Relaxed crystal structures

Ge3Se4 (C2/m), relaxed in r2SCAN:
{"group": "C2/m", "cell": {"a": 14.49, "b": 3.759, "c": 6.601, "beta": 116.31}, "sites": [["Ge", "2a", 0, 0, 0], ["Ge", "4i", 0.261, 0, 0.2813], ["Se", "4i", 0.126, 0, 0.4556], ["Se", "4i", 0.3742, 0, 0.0332]]}

LaGeSe (P4/nmm), relaxed in r2SCAN:
{"group": "P4/nmm", "origin": 1, "cell": {"a": 4.054, "c": 9.556}, "sites": [["Ge", "2a", 0, 0, 0], ["La", "2c", 0, 0.5, 0.2876], ["Se", "2c", 0, 0.5, 0.6233]]}

Cs2La6Ge5Se7 (P-62m), relaxed in r2SCAN:
{"group": "P-62m", "cell": {"a": 7.649, "c": 13.043}, "sites": [["Cs", "2d", "1/3", "2/3", 0.5], ["La", "6i", 0.6679, 0, 0.1736], ["Ge", "2c", "1/3", "2/3", 0], ["Ge", "3f", 0.354, 0, 0], ["Se", "1a", 0, 0, 0], ["Se", "6i", 0.3358, 0, 0.2947]]}

Cs2La6Ge5Se7 (P1), relaxed in r2SCAN:
{"group": "P1", "cell": {"a": 7.559, "b": 7.846, "c": 13.312, "alpha": 83.14, "beta": 101.36, "gamma": 121.34}, "sites": [["Cs", "1a", 0.5, 0.667, 0.5], ["Cs", "1a", 0.8325, 0.3377, 0.5004], ["La", "1a", 0.7227, 0.003, 0.1815], ["La", "1a", 0.0581, 0.6765, 0.1674], ["La", "1a", 0.4022, 0.3427, 0.1813], ["La", "1a", 0.6188, 0.0021, 0.8279], ["La", "1a", 0.945, 0.6794, 0.8144], ["La", "1a", 0.2753, 0.3279, 0.8292], ["Ge", "1a", 0.3362, -0.0313, 0.9806], ["Ge", "1a", 0.9919, 0.3893, 0.9648], ["Ge", "1a", 0.6587, 0.63, 0.9805], ["Ge", "1a", 0.368, 0.6656, 0.0326], ["Ge", "1a", 0.6605, 0.312, 0.0329], ["Se", "1a", 0.0074, 0.0897, 0.0156], ["Se", "1a", 0.4256, 0.0013, 0.2977], ["Se", "1a", 0.0982, 0.3483, 0.2903], ["Se", "1a", 0.7754, 0.6762, 0.2975], ["Se", "1a", 0.9044, 0.0066, 0.7017], ["Se", "1a", 0.2484, 0.6644, 0.7086], ["Se", "1a", 0.5691, 0.3302, 0.7081]]}

Cs2Y6Ge5Se7 (P1), relaxed in r2SCAN:
{"group": "P1", "cell": {"a": 7.199, "b": 7.594, "c": 13.045, "alpha": 82.63, "beta": 101.51, "gamma": 121.88}, "sites": [["Cs", "1a", 0.5, 0.667, 0.5], ["Cs", "1a", 0.8172, 0.3256, 0.5014], ["Y", "1a", 0.7116, -0.0005, 0.1814], ["Y", "1a", 0.0468, 0.6624, 0.1604], ["Y", "1a", 0.3959, 0.3418, 0.1815], ["Y", "1a", 0.6068, -0.0038, 0.8365], ["Y", "1a", 0.932, 0.6685, 0.8088], ["Y", "1a", 0.2715, 0.3272, 0.8377], ["Ge", "1a", 0.2963, 0.9364, 0.9793], ["Ge", "1a", 0.9827, 0.3901, 0.969], ["Ge", "1a", 0.6776, 0.6272, 0.9792], ["Ge", "1a", 0.3804, 0.6597, 0.0308], ["Ge", "1a", 0.6274, 0.2832, 0.0311], ["Se", "1a", 0.0006, 0.0817, 0.0223], ["Se", "1a", 0.4077, -0.0087, 0.2904], ["Se", "1a", 0.0889, 0.3377, 0.2877], ["Se", "1a", 0.7722, 0.6735, 0.2905], ["Se", "1a", 0.8987, 0.006, 0.715], ["Se", "1a", 0.246, 0.6613, 0.7138], ["Se", "1a", 0.5504, 0.3166, 0.7135]]}

Cs2La3Y3Ge5Se7 (P1), relaxed in r2SCAN:
{"group": "P1", "cell": {"a": 7.362, "b": 7.697, "c": 13.237, "alpha": 82.33, "beta": 101.64, "gamma": 121.54}, "sites": [["Cs", "1a", 0.5, 0.667, 0.5], ["Cs", "1a", 0.83, 0.332, 0.5007], ["Y", "1a", 0.7212, 0.0046, 0.1831], ["La", "1a", 0.0569, 0.6707, 0.1675], ["Y", "1a", 0.4026, 0.3455, 0.1831], ["La", "1a", 0.6197, 0.9976, 0.8336], ["Y", "1a", 0.943, 0.6689, 0.8114], ["La", "1a", 0.2759, 0.3246, 0.8349], ["Ge", "1a", 0.3104, 0.9416, 0.9808], ["Ge", "1a", 0.9928, 0.3941, 0.9726], ["Ge", "1a", 0.6825, 0.6278, 0.9812], ["Ge", "1a", 0.3874, 0.6619, 0.0332], ["Ge", "1a", 0.6386, 0.2876, 0.0336], ["Se", "1a", 0.0106, 0.0878, 0.0283], ["Se", "1a", 0.4345, 0.0114, 0.2935], ["Se", "1a", 0.097, 0.3255, 0.2905], ["Se", "1a", 0.7617, 0.6747, 0.2936], ["Se", "1a", 0.9065, 0.9905, 0.7063], ["Se", "1a", 0.2396, 0.6645, 0.7089], ["Se", "1a", 0.576, 0.3364, 0.7094]]}

Cs2La4Y2Ge5Se7 (P1), relaxed in r2SCAN:
{"group": "P1", "cell": {"a": 7.433, "b": 7.785, "c": 13.26, "alpha": 81.99, "beta": 101.87, "gamma": 121.67}, "sites": [["Cs", "1a", 0.5, 0.667, 0.5], ["Cs", "1a", 0.829, 0.3362, 0.5005], ["Y", "1a", 0.7216, 0.0092, 0.1856], ["La", "1a", 0.0567, 0.6738, 0.1685], ["Y", "1a", 0.4025, 0.3495, 0.1854], ["La", "1a", 0.6193, 0.9946, 0.8329], ["La", "1a", 0.9435, 0.6693, 0.8173], ["La", "1a", 0.2738, 0.3197, 0.8346], ["Ge", "1a", 0.3297, 0.9555, 0.9838], ["Ge", "1a", 0.9929, 0.3817, 0.9736], ["Ge", "1a", 0.6638, 0.6228, 0.9838], ["Ge", "1a", 0.3765, 0.6614, 0.0386], ["Ge", "1a", 0.6522, 0.2995, 0.0388], ["Se", "1a", 0.0116, 0.0831, 0.0337], ["Se", "1a", 0.4335, 0.014, 0.2933], ["Se", "1a", 0.0968, 0.3294, 0.2912], ["Se", "1a", 0.7614, 0.6779, 0.2931], ["Se", "1a", 0.9035, 0.0017, 0.7035], ["Se", "1a", 0.2488, 0.6594, 0.7093], ["Se", "1a", 0.5636, 0.3218, 0.7089]]}

Cs3La8Ge7Se9 (Cm), relaxed in r2SCAN:
{"group": "Cm", "cell": {"a": 15.675, "b": 8.646, "c": 13.17, "beta": 100.32}, "sites": [["Cs", "2a", 0.583, 0, 0.5], ["Cs", "4b", 0.3312, 0.2507, 0.5003], ["La", "4b", 0.1099, 0.2563, 0.1752], ["La", "2a", 0.8647, 0, 0.1724], ["La", "2a", 0.3602, 0, 0.1771], ["La", "4b", 0.0504, 0.2455, 0.8292], ["La", "2a", 0.7953, 0, 0.8291], ["La", "2a", 0.3039, 0, 0.8164], ["Ge", "2a", 0.1823, 0, 0.9685], ["Ge", "4b", 0.2512, 0.2523, 0.0275], ["Ge", "4b", 0.3992, 0.2495, 0.9819], ["Ge", "2a", 0.4885, 0, 0.02], ["Ge", "2a", 0.6517, 0, 0.9832], ["Se", "2a", 0.0408, 0, 0.0144], ["Se", "2a", 0.2111, 0, 0.2925], ["Se", "2a", 0.7185, 0, 0.2974], ["Se", "4b", 0.4653, 0.2511, 0.2972], ["Se", "2a", 0.9428, 0, 0.7113], ["Se", "2a", 0.4522, 0, 0.7012], ["Se", "4b", 0.1945, 0.2528, 0.7052]]}

Cs2La4Th2Ge5Se7 (P1), relaxed in PBEsol:
{"group": "P1", "cell": {"a": 7.513, "b": 7.55, "c": 12.916, "alpha": 84.28, "beta": 101.18, "gamma": 120.11}, "sites": [["Cs", "1a", 0.5, 0.667, 0.5], ["Cs", "1a", 0.8328, 0.3286, 0.5001], ["La", "1a", 0.7211, 0.0009, 0.1737], ["Th", "1a", 0.0556, 0.67, 0.1625], ["La", "1a", 0.3982, 0.3399, 0.1737], ["La", "1a", 0.618, 0.0068, 0.8361], ["Th", "1a", 0.9451, 0.6675, 0.8207], ["La", "1a", 0.2773, 0.3346, 0.8364], ["Ge", "1a", 0.301, 0.9526, 0.9851], ["Ge", "1a", 0.9969, 0.3958, 0.9841], ["Ge", "1a", 0.6938, 0.6489, 0.9847], ["Ge", "1a", 0.3842, 0.6663, 0.0176], ["Ge", "1a", 0.6317, 0.2901, 0.0179], ["Se", "1a", 0.0067, 0.075, 0.0143], ["Se", "1a", 0.4158, 0.9887, 0.2948], ["Se", "1a", 0.098, 0.3533, 0.2907], ["Se", "1a", 0.7831, 0.672, 0.2953], ["Se", "1a", 0.9038, -0.005, 0.7075], ["Se", "1a", 0.2364, 0.6674, 0.705], ["Se", "1a", 0.5749, 0.3405, 0.7052]]}

Cs2La4Y2Ge5Se7 (P1), relaxed in PBEsol:
{"group": "P1", "cell": {"a": 7.346, "b": 7.673, "c": 12.995, "alpha": 82.35, "beta": 101.79, "gamma": 121.59}, "sites": [["Cs", "1a", 0.5, 0.667, 0.5], ["Cs", "1a", 0.83, 0.3359, 0.5007], ["Y", "1a", 0.7224, 0.005, 0.1832], ["La", "1a", 0.0579, 0.6721, 0.172], ["Y", "1a", 0.4, 0.3436, 0.1829], ["La", "1a", 0.6187, 0.998, 0.8356], ["La", "1a", 0.942, 0.6706, 0.8147], ["La", "1a", 0.2752, 0.324, 0.837], ["Ge", "1a", 0.3157, 0.9542, 0.986], ["Ge", "1a", 0.9935, 0.3855, 0.9756], ["Ge", "1a", 0.6786, 0.6359, 0.9857], ["Ge", "1a", 0.3803, 0.6645, 0.0368], ["Ge", "1a", 0.6472, 0.2982, 0.037], ["Se", "1a", 0.0093, 0.0762, 0.029], ["Se", "1a", 0.4379, 0.0144, 0.2955], ["Se", "1a", 0.0973, 0.3266, 0.2919], ["Se", "1a", 0.7589, 0.6748, 0.2952], ["Se", "1a", 0.9025, 0.0056, 0.7035], ["Se", "1a", 0.2504, 0.6608, 0.7084], ["Se", "1a", 0.5597, 0.3203, 0.7076]]}

Cs2La4Th2Ge5Se7 (P1), relaxed in r2SCAN:
{"group": "P1", "cell": {"a": 7.614, "b": 7.65, "c": 13.148, "alpha": 84.31, "beta": 101.12, "gamma": 120.1}, "sites": [["Cs", "1a", 0.5, 0.667, 0.5], ["Cs", "1a", 0.8339, 0.3285, 0.5001], ["La", "1a", 0.7191, 0.0008, 0.1743], ["Th", "1a", 0.0559, 0.6684, 0.1609], ["La", "1a", 0.4026, 0.343, 0.1746], ["La", "1a", 0.6196, 0.0076, 0.8365], ["Th", "1a", 0.9461, 0.6679, 0.8205], ["La", "1a", 0.2781, 0.3353, 0.8368], ["Ge", "1a", 0.3046, 0.9463, 0.9844], ["Ge", "1a", 0.9966, 0.3993, 0.9835], ["Ge", "1a", 0.6918, 0.6398, 0.9843], ["Ge", "1a", 0.3891, 0.6643, 0.0182], ["Ge", "1a", 0.6282, 0.2838, 0.0186], ["Se", "1a", 0.0083, 0.0853, 0.016], ["Se", "1a", 0.4132, 0.9873, 0.2933], ["Se", "1a", 0.0982, 0.3535, 0.2888], ["Se", "1a", 0.7863, 0.6735, 0.2939], ["Se", "1a", 0.9055, 0.9951, 0.7092], ["Se", "1a", 0.2374, 0.6676, 0.7063], ["Se", "1a", 0.5771, 0.3414, 0.7065]]}

Cs2La3Th3Ge5Se7 (P1), relaxed in PBEsol:
{"group": "P1", "cell": {"a": 7.48, "b": 7.615, "c": 12.88, "alpha": 83.64, "beta": 101.48, "gamma": 120.69}, "sites": [["Cs", "1a", 0.5, 0.667, 0.5], ["Cs", "1a", 0.8293, 0.3318, 0.5004], ["Th", "1a", 0.7152, 0.0051, 0.1645], ["Th", "1a", 0.0547, 0.6693, 0.1589], ["La", "1a", 0.4001, 0.3458, 0.1713], ["La", "1a", 0.6191, 0.008, 0.8368], ["Th", "1a", 0.9448, 0.6687, 0.8198], ["La", "1a", 0.276, 0.3355, 0.8373], ["Ge", "1a", 0.3, 0.9491, 0.9868], ["Ge", "1a", 0.9963, 0.396, 0.9869], ["Ge", "1a", 0.6973, 0.6494, 0.9862], ["Ge", "1a", 0.3871, 0.6688, 0.0154], ["Ge", "1a", 0.6265, 0.2911, 0.0155], ["Se", "1a", 0.0061, 0.0665, 0.0141], ["Se", "1a", 0.4286, 0.9902, 0.2925], ["Se", "1a", 0.0845, 0.3406, 0.2894], ["Se", "1a", 0.7857, 0.6915, 0.2924], ["Se", "1a", 0.9032, 0.9968, 0.7065], ["Se", "1a", 0.2371, 0.6689, 0.7043], ["Se", "1a", 0.572, 0.3402, 0.705]]}

ThGeSe (I4/mmm), relaxed in r2SCAN:
{"group": "I4/mmm", "cell": {"a": 4.064, "c": 17.624}, "sites": [["Ge", "4c", 0, 0.5, 0], ["Th", "4e", 0, 0, 0.1323], ["Se", "4e", 0, 0, 0.3117]]}

Cs4La7Th5Ge10Se14 (P1), relaxed in r2SCAN:
{"group": "P1", "cell": {"a": 15.173, "b": 7.689, "c": 13.135, "alpha": 83.92, "beta": 101.36, "gamma": 120.35}, "sites": [["Cs", "1a", 0.25, 0.667, 0.5], ["Cs", "1a", 0.7489, 0.658, 0.4989], ["Cs", "1a", 0.415, 0.3295, 0.4993], ["Cs", "1a", 0.915, 0.3199, 0.5], ["Th", "1a", 0.3558, -0.0002, 0.1647], ["La", "1a", 0.8594, -0.0037, 0.174], ["Th", "1a", 0.0266, 0.6593, 0.1596], ["Th", "1a", 0.5271, 0.6633, 0.1571], ["La", "1a", 0.1997, 0.3422, 0.1714], ["La", "1a", 0.7, 0.3367, 0.1739], ["La", "1a", 0.3088, 0.0039, 0.836], ["La", "1a", 0.8101, 0.0036, 0.8371], ["Th", "1a", 0.4732, 0.6647, 0.8181], ["Th", "1a", 0.9712, 0.6621, 0.8198], ["La", "1a", 0.1379, 0.3307, 0.8369], ["La", "1a", 0.6382, 0.3293, 0.8379], ["Ge", "1a", 0.1499, 0.9378, 0.9852], ["Ge", "1a", 0.6522, 0.9391, 0.984], ["Ge", "1a", 0.4995, 0.3982, 0.9845], ["Ge", "1a", 0.9986, 0.3959, 0.9857], ["Ge", "1a", 0.3476, 0.6366, 0.9834], ["Ge", "1a", 0.8458, 0.6355, 0.9847], ["Ge", "1a", 0.1976, 0.664, 0.016], ["Ge", "1a", 0.6954, 0.6608, 0.0192], ["Ge", "1a", 0.3104, 0.2771, 0.0151], ["Ge", "1a", 0.8122, 0.2794, 0.0188], ["Se", "1a", 0.0037, 0.0753, 0.0152], ["Se", "1a", 0.5002, 0.0703, 0.0168], ["Se", "1a", 0.2125, 0.9852, 0.2898], ["Se", "1a", 0.7051, 0.9791, 0.2929], ["Se", "1a", 0.0501, 0.3481, 0.2908], ["Se", "1a", 0.5397, 0.3346, 0.2869], ["Se", "1a", 0.3918, 0.6865, 0.2883], ["Se", "1a", 0.8929, 0.6666, 0.294], ["Se", "1a", 0.4519, 0.9926, 0.7082], ["Se", "1a", 0.9519, 0.9906, 0.7085], ["Se", "1a", 0.1176, 0.6636, 0.7056], ["Se", "1a", 0.6191, 0.6624, 0.7058], ["Se", "1a", 0.2871, 0.3378, 0.7053], ["Se", "1a", 0.7867, 0.3344, 0.7063]]}

Cs4La7Th5Ge10Se14 (P3m1), relaxed in r2SCAN:
{"group": "P3m1", "cell": {"a": 4.37, "c": 74.853}, "sites": [["Cs", "1a", 0, 0, 0], ["Se", "1b", "1/3", "2/3", 0.0348], ["La", "1c", "2/3", "1/3", 0.057], ["Se", "1a", 0, 0, 0.0791], ["Cs", "1b", "1/3", "2/3", 0.1139], ["Se", "1c", "2/3", "1/3", 0.1487], ["La", "1a", 0, 0, 0.1709], ["Se", "1b", "1/3", "2/3", 0.1931], ["Cs", "1c", "2/3", "1/3", 0.2279], ["Se", "1a", 0, 0, 0.2627], ["La", "1b", "1/3", "2/3", 0.2848], ["Se", "1c", "2/3", "1/3", 0.307], ["Cs", "1a", 0, 0, 0.3418], ["Se", "1b", "1/3", "2/3", 0.3765], ["La", "1c", "2/3", "1/3", 0.3987], ["Ge", "1a", 0, 0, 0.4252], ["Ge", "1b", "1/3", "2/3", 0.4314], ["Th", "1c", "2/3", "1/3", 0.4572], ["Se", "1a", 0, 0, 0.477], ["Se", "1b", "1/3", "2/3", 0.521], ["La", "1c", "2/3", "1/3", 0.5402], ["Ge", "1a", 0, 0, 0.5683], ["Ge", "1b", "1/3", "2/3", 0.5764], ["Th", "1c", "2/3", "1/3", 0.6016], ["Se", "1a", 0, 0, 0.6214], ["Se", "1b", "1/3", "2/3", 0.6659], ["La", "1c", "2/3", "1/3", 0.6851], ["Ge", "1a", 0, 0, 0.7144], ["Ge", "1b", "1/3", "2/3", 0.7197], ["Th", "1c", "2/3", "1/3", 0.7458], ["Ge", "1b", "1/3", "2/3", 0.7719], ["Ge", "1a", 0, 0, 0.774], ["Th", "1c", "2/3", "1/3", 0.8008], ["Se", "1b", "1/3", "2/3", 0.8214], ["Se", "1a", 0, 0, 0.8648], ["Th", "1b", "1/3", "2/3", 0.8848], ["Ge", "1c", "2/3", "1/3", 0.9105], ["Ge", "1a", 0, 0, 0.9165], ["La", "1b", "1/3", "2/3", 0.9431], ["Se", "1c", "2/3", "1/3", 0.9653]]}
